Relaxed structures: Cmcm Ca3VN3(100) on P63mc AlN(11-20)

1 cell of Ca3VN3(100) on 2 of AlN(11-20), with [001] along [0001]; the film is strained by +4.1% and −1.5% in the plane and −0.9% along its normal. The learned potential PET-MAD placed the film on the substrate, for up to three pairs of terminations. DFT then relaxed up to 6 Å on each side of the interface, with the rest of the substrate held and the rest of the film rigid, and the same atoms of each slab alone.

The interface (48 Al, 36 Ca, 84 N and 12 V atoms), relaxed in r2SCAN+rVV10:
180
Lattice="4.9718 0 0 0 10.7442 0 0 0 57.6" pbc="T T F"
N 3.107 0.896 7.157
N 0.623 4.478 7.158
N 3.107 6.269 7.157
N 0.623 9.85 7.158
Al 4.869 0.734 7.328
Al 2.385 4.64 7.325
Al 4.869 6.106 7.328
Al 2.385 10.012 7.325
Al 2.488 1.804 8.64
Al 0.001 3.568 8.639
Al 2.488 7.176 8.64
Al 0.001 8.94 8.639
N 0.591 1.79 8.677
N 3.077 3.582 8.676
N 0.591 7.162 8.677
N 3.077 8.954 8.676
N 3.063 0.905 10.233
N 0.577 4.468 10.232
N 3.063 6.277 10.233
N 0.577 9.84 10.232
Al 4.963 0.891 10.252
Al 2.478 4.482 10.251
Al 4.963 6.263 10.252
Al 2.478 9.854 10.251
N 0.582 1.79 11.785
Al 2.478 1.794 11.787
N 3.068 3.582 11.785
Al 4.963 3.579 11.787
N 0.582 7.162 11.785
Al 2.478 7.166 11.787
N 3.068 8.954 11.785
Al 4.963 8.951 11.787
N 3.066 0.895 13.334
Al 4.963 0.895 13.334
N 0.58 4.477 13.334
Al 2.478 4.477 13.334
N 3.066 6.267 13.334
Al 4.963 6.267 13.334
N 0.58 9.849 13.334
Al 2.478 9.849 13.334
N 0.58 1.791 14.884
Al 2.478 1.791 14.884
N 3.066 3.581 14.884
Al 4.963 3.581 14.884
N 0.58 7.163 14.884
Al 2.478 7.163 14.884
N 3.066 8.954 14.884
Al 4.963 8.954 14.884
N 3.066 0.895 16.435
Al 4.963 0.895 16.435
N 0.58 4.477 16.435
Al 2.478 4.477 16.435
N 3.066 6.267 16.435
Al 4.963 6.267 16.435
N 0.58 9.849 16.435
Al 2.478 9.849 16.435
N 0.58 1.791 17.986
Al 2.478 1.791 17.986
N 3.066 3.581 17.986
Al 4.963 3.581 17.986
N 0.58 7.163 17.986
Al 2.478 7.163 17.986
N 3.066 8.954 17.986
Al 4.963 8.954 17.986
Al 4.96 0.886 19.545
N 0.582 4.48 19.521
Al 2.478 4.468 19.534
N 3.069 6.261 19.518
Al 4.964 6.273 19.532
Al 2.474 9.854 19.548
N 3.06 0.899 19.559
N 0.573 9.841 19.563
Al 4.958 3.553 21.031
Al 2.473 7.184 21.028
N 0.568 1.757 21.109
Al 2.474 1.771 21.144
N 3.064 3.561 21.076
N 0.58 7.177 21.074
N 3.054 8.981 21.115
Al 4.96 8.968 21.15
N 0.594 4.491 22.549
N 3.083 6.24 22.544
Al 2.473 4.474 22.634
Al 4.962 6.256 22.625
Al 4.954 0.876 22.701
Al 2.47 9.865 22.711
N 3.051 0.915 22.766
N 0.565 9.822 22.78
Al 4.834 3.511 23.887
Al 2.352 7.234 23.868
N 0.588 1.895 24.144
N 3.088 3.678 24.178
N 0.613 7.048 24.162
N 3.074 8.847 24.158
Al 2.437 1.954 24.326
Al 4.923 8.757 24.334
Ca 0.077 0.953 26.096
N 2.651 1.255 26.125
N 0.167 9.344 26.178
Ca 2.568 9.654 26.185
Ca 2.413 6.246 27.583
V 4.966 8.365 27.719
V 2.479 2.064 27.75
Ca 4.902 4.121 27.835
N 4.892 6.571 27.81
N 2.402 3.85 27.911
N 2.449 1.089 29.262
N 4.932 9.176 29.323
Ca 4.935 1.016 29.534
Ca 2.447 9.249 29.55
Ca 2.425 4.082 30.24
Ca 4.913 6.467 30.163
N 2.426 6.554 30.349
N 4.91 3.91 30.377
Ca 2.433 0.993 31.959
N 4.918 1.217 31.954
V 4.918 3.062 31.954
V 2.434 7.332 31.956
N 2.434 9.177 31.953
Ca 4.918 9.398 31.954
N 4.921 3.868 33.567
N 2.432 6.525 33.567
Ca 2.433 4.001 33.744
Ca 4.919 6.392 33.742
Ca 4.92 1.022 34.377
Ca 2.433 9.368 34.375
N 2.434 1.144 34.558
N 4.92 9.247 34.554
V 2.434 1.96 36.165
N 2.434 3.805 36.163
Ca 4.918 4.026 36.163
Ca 2.433 6.365 36.169
N 4.918 6.59 36.163
V 4.918 8.434 36.163
N 2.432 1.153 37.776
N 4.921 9.241 37.777
Ca 4.919 1.02 37.952
Ca 2.433 9.373 37.953
Ca 2.433 3.996 38.585
Ca 4.92 6.394 38.586
N 4.92 3.875 38.763
N 2.434 6.516 38.767
Ca 2.433 0.993 40.378
N 4.918 1.217 40.372
V 4.918 3.062 40.373
V 2.434 7.332 40.375
N 2.434 9.177 40.372
Ca 4.918 9.398 40.372
N 4.921 3.868 41.986
N 2.432 6.525 41.986
Ca 2.433 4.001 42.162
Ca 4.919 6.392 42.161
Ca 4.92 1.022 42.795
Ca 2.433 9.368 42.794
N 2.434 1.144 42.976
N 4.92 9.247 42.972
V 2.434 1.96 44.584
N 2.434 3.805 44.581
Ca 4.918 4.026 44.582
Ca 2.433 6.365 44.587
N 4.918 6.59 44.582
V 4.918 8.434 44.582
N 2.424 1.139 46.178
N 4.911 9.265 46.171
Ca 4.913 1.059 46.326
Ca 2.427 9.339 46.324
Ca 2.431 3.994 46.981
Ca 4.917 6.38 46.984
N 4.916 3.829 47.142
N 2.43 6.555 47.147
Ca 2.427 0.902 48.683
N 4.909 1.194 48.686
N 2.424 9.195 48.68
Ca 4.912 9.484 48.671
V 4.918 3.019 48.762
V 2.433 7.37 48.763
N 4.907 3.994 50.252
N 2.421 6.404 50.259
Ca 2.426 4.138 50.536
Ca 4.912 6.254 50.541

The strained slab of Cmcm Ca3VN3(100) alone (36 Ca, 36 N and 12 V atoms), relaxed in r2SCAN+rVV10:
84
Lattice="4.9718 0 0 0 10.7442 0 0 0 38.4" pbc="T T F"
Ca 4.862 0.864 6.928
Ca 2.376 9.478 6.928
N 2.371 1.007 7.172
N 4.858 9.334 7.171
V 2.381 1.978 8.682
V 4.867 8.364 8.681
N 2.378 3.8 8.763
Ca 4.866 4.09 8.805
Ca 2.381 6.252 8.805
N 4.864 6.542 8.763
N 2.382 1.167 10.294
N 4.868 9.175 10.293
Ca 4.868 1.003 10.468
Ca 2.382 9.339 10.468
Ca 2.381 3.93 11.147
Ca 4.868 6.413 11.147
N 4.866 3.871 11.293
N 2.381 6.475 11.295
Ca 2.384 0.969 12.89
N 4.869 1.194 12.884
V 4.868 3.038 12.885
V 2.385 7.308 12.886
N 2.384 9.153 12.884
Ca 4.868 9.374 12.884
N 4.871 3.845 14.498
N 2.382 6.502 14.498
Ca 2.384 3.977 14.674
Ca 4.869 6.369 14.673
Ca 4.87 0.998 15.307
Ca 2.383 9.345 15.306
N 2.384 1.12 15.488
N 4.87 9.223 15.484
V 2.385 1.936 17.096
N 2.384 3.781 17.093
Ca 4.868 4.002 17.093
Ca 2.384 6.341 17.099
N 4.869 6.566 17.094
V 4.868 8.411 17.094
N 2.382 1.129 18.707
N 4.871 9.217 18.707
Ca 4.869 0.996 18.882
Ca 2.384 9.349 18.884
Ca 2.383 3.973 19.515
Ca 4.87 6.37 19.517
N 4.87 3.851 19.693
N 2.384 6.493 19.698
Ca 2.384 0.969 21.308
N 4.869 1.194 21.303
V 4.868 3.038 21.303
V 2.385 7.308 21.305
N 2.384 9.153 21.302
Ca 4.868 9.374 21.303
N 4.871 3.845 22.916
N 2.382 6.502 22.916
Ca 2.384 3.977 23.093
Ca 4.869 6.369 23.091
Ca 4.87 0.998 23.726
Ca 2.383 9.345 23.724
N 2.384 1.12 23.907
N 4.87 9.223 23.902
V 2.385 1.936 25.514
N 2.384 3.781 25.512
Ca 4.868 4.002 25.512
Ca 2.384 6.341 25.518
N 4.869 6.566 25.512
V 4.868 8.411 25.512
N 2.374 1.116 27.108
N 4.861 9.242 27.102
Ca 4.863 1.035 27.257
Ca 2.377 9.316 27.254
Ca 2.381 3.97 27.911
Ca 4.867 6.356 27.915
N 4.866 3.805 28.072
N 2.38 6.531 28.078
Ca 2.377 0.878 29.614
N 4.859 1.171 29.617
N 2.374 9.171 29.61
Ca 4.862 9.461 29.601
V 4.869 2.996 29.693
V 2.383 7.346 29.694
N 4.857 3.97 31.182
N 2.372 6.38 31.19
Ca 2.376 4.114 31.467
Ca 4.862 6.23 31.472
